Relaxed structures: P21/c LaTaO4(100) on P42/mnm CoF2(100)

1 cell of LaTaO4(100) on 3 of CoF2(100), with [010] along [01-1]; the film is strained by +2.4% and −0.5% in the plane and −0.7% along its normal. The learned potential PET-MAD placed the film on the substrate, for up to three pairs of terminations. DFT then relaxed up to 6 Å on each side of the interface, with the rest of the substrate held and the rest of the film rigid, and the same atoms of each slab alone.

The strained slab of P21/c LaTaO4(100) alone (12 La, 48 O and 12 Ta atoms), relaxed in r2SCAN+rVV10:
72
Lattice="3.1789 4.6316 0 -6.3578 4.6316 0 0 0 33.6" pbc="T T F"
O -2.403 4.943 6.612
O 2.359 5.062 6.558
O 1.064 2.558 6.882
O -0.639 7.065 6.933
La 0.088 4.8 7.199
La -3.018 7.224 7.359
Ta 0.021 1.387 7.958
Ta -3.064 3.811 7.985
O -1.275 2.932 8.069
O -4.924 4.597 8.066
O 1.822 4.824 9.014
O -2.461 5.542 9.061
O 0.843 2.107 9.693
O -3.425 2.805 9.728
Ta 1.489 3.765 10.63
O -0.347 4.675 10.609
Ta -1.572 6.237 10.646
O -3.004 7.725 10.569
La -1.686 2.858 11.925
La -4.989 5.003 11.934
O 2.103 5.1 11.889
O -2.613 5.208 11.895
O 0.828 2.75 12.223
O -0.866 7.224 12.234
O -2.599 8.713 13.946
O -1.108 3.924 13.953
La 1.402 3.814 14.255
O -4.029 6.089 14.277
O 0.795 6.207 14.297
La -1.654 6.301 14.253
O 0.074 2.028 15.544
Ta -1.687 2.844 15.549
Ta -4.98 5.006 15.549
O -3.646 3.586 15.568
O -1.166 4.637 16.406
O -3.29 8.549 16.404
O -2.123 1.867 17.192
O -4.252 5.784 17.182
Ta -0.435 5.402 18.048
O -1.772 6.817 18.032
Ta -3.724 7.568 18.048
O 0.874 3.753 18.052
La -0.456 1.962 19.339
La -3.759 4.107 19.349
O -1.382 4.312 19.31
O -3.025 8.835 19.304
O 0.364 6.328 19.648
O -4.3 6.485 19.638
O 0.123 3.028 21.368
O -1.369 7.816 21.361
O -2.798 5.193 21.691
O 2.025 5.311 21.711
La -0.424 5.405 21.668
La -3.726 7.55 21.669
Ta -0.485 1.984 22.97
O -2.412 2.688 23.018
Ta -3.794 4.125 22.955
O -5.061 5.746 22.976
O 0.088 3.662 23.905
O -1.978 7.636 23.884
O -2.955 4.899 24.531
O -0.898 0.955 24.583
O -0.506 5.815 25.538
O -4.145 7.492 25.535
Ta 0.887 4.402 25.646
Ta -2.373 6.625 25.625
La -2.413 3.214 26.222
La -5.531 5.609 26.379
O -0.136 3.21 26.712
O -1.592 7.984 26.679
O 1.75 5.336 27.045
O -3.02 5.479 26.988
